Relaxed structures: In0.5Al0.4375Ga0.0625As/In0.5Al0.4375Ga0.0625As0.875Sb0.125 on In0.875Al0.125As(001)

Each layer is strained to the substrate's lattice, and an alloy is one quasirandom cell.

Bulk In0.5Al0.4375Ga0.0625As, strained in its (001) plane (7 Al, 16 As, 1 Ga and 8 In atoms), relaxed in r2SCAN+rVV10:
32
Lattice="8.5334 0 0 0 8.5334 0 0 0 11.3778" pbc="T T T"
Al 0.03 4.297 0.649
Al 4.238 4.296 0.657
In 0.035 8.499 0.659
Al 4.237 8.502 0.669
As 6.4 4.267 1.902
As 6.294 0.003 2.018
As 2.135 4.38 2.013
As 2.248 8.428 2.13
In 2.17 2.172 3.504
In 6.362 2.172 3.503
Al 2.166 6.367 3.499
In 6.363 6.364 3.498
As 0.107 6.398 4.859
As 8.532 2.131 4.979
As 4.152 6.287 4.976
As 4.267 2.241 5.097
In 0.04 4.304 6.451
Al 4.232 4.302 6.454
In 0.04 8.492 6.452
In 4.229 8.494 6.456
As 6.297 4.377 7.82
As 2.246 4.269 7.941
As 6.402 8.427 7.933
As 2.133 0 8.055
Al 2.165 2.166 9.308
In 6.363 2.169 9.298
Al 2.163 6.37 9.298
Ga 6.365 6.367 9.287
As 8.532 6.289 10.562
As 0.106 2.24 10.666
As 4.263 6.399 10.674
As 4.154 2.132 10.779

A superlattice of the two layers (20 Al, 46 As, 2 Ga, 26 In and 2 Sb atoms), relaxed in r2SCAN:
96
Lattice="8.5334 0 0 0 8.5334 0 0 0 34.4919" pbc="T T T"
In 0.013 0.002 0.668
Al 0.011 4.266 0.668
Al 4.268 4.278 0.697
Al 4.27 8.523 0.697
As 2.136 4.343 2.008
As 6.411 4.272 1.958
As 2.248 8.454 2.115
As 6.302 8.532 2.07
In 2.173 2.167 3.532
In 6.366 2.172 3.541
Al 2.167 6.365 3.469
In 6.373 6.365 3.544
As 0.131 6.398 4.868
As 0.005 2.129 5.005
As 4.138 6.285 4.977
As 4.267 2.239 5.121
In 0.051 4.306 6.463
Al 4.228 4.305 6.463
In 0.052 8.487 6.466
In 4.226 8.488 6.466
As 6.299 4.381 7.821
As 6.404 8.427 7.934
As 2.251 4.27 7.954
As 2.138 0.002 8.068
Al 2.167 2.167 9.317
In 6.363 2.17 9.301
Al 2.164 6.372 9.301
Ga 6.365 6.369 9.286
As 0.001 6.291 10.556
As 0.109 2.241 10.671
As 4.263 6.401 10.667
As 4.153 2.134 10.786
Al 0.033 4.306 12.019
Al 4.235 4.306 12.029
In 0.041 8.494 12.035
Al 4.234 8.496 12.044
As 6.4 4.277 13.257
As 6.293 -0.001 13.378
As 2.135 4.402 13.387
As 2.25 8.412 13.513
In 2.169 2.178 14.84
In 6.357 2.178 14.842
Al 2.17 6.364 14.913
In 6.367 6.365 14.859
As 8.531 2.139 16.299
As 0.083 6.397 16.255
As 4.26 2.25 16.422
As 4.186 6.285 16.375
Al 4.261 4.272 17.826
In 8.526 4.275 17.815
In 0.005 8.529 17.8
In 4.246 8.529 17.807
As 2.234 4.275 19.227
As 6.396 0.083 19.32
As 6.288 4.2 19.259
As 2.123 8.526 19.344
Al 6.37 2.147 20.679
In 2.155 2.173 20.797
In 2.167 6.361 20.824
In 6.36 6.401 20.751
As 8.38 2.23 22.127
As 4.416 2.12 22.201
As 8.499 6.319 22.269
As 4.295 6.424 22.38
Al 4.396 4.221 23.548
Al 4.309 0.061 23.63
Al 8.371 4.24 23.569
In 8.48 0.044 23.662
Sb 2.131 4.143 24.908
As 2.256 0.128 25.01
As 6.367 4.24 25.035
As 6.263 0.013 25.133
Al 6.36 2.145 26.447
Ga 6.279 6.368 26.39
In 2.27 6.454 26.446
Al 2.168 2.064 26.52
As 8.512 2.102 27.733
As 4.288 2.216 27.85
Sb 8.422 6.423 27.874
As 4.403 6.302 27.983
Al 4.313 4.207 29.335
In 4.339 0.04 29.374
In 8.496 4.128 29.405
In 8.462 0.137 29.468
As 2.264 4.234 30.714
As 2.157 0.019 30.843
As 6.272 4.108 30.866
As 6.372 0.138 31.043
In 2.202 2.168 32.339
In 6.368 6.344 32.306
In 2.177 6.354 32.277
Al 6.345 2.177 32.423
As 8.469 2.25 33.732
As 0.014 6.284 33.764
As 4.342 2.141 33.897
As 4.264 6.395 33.884
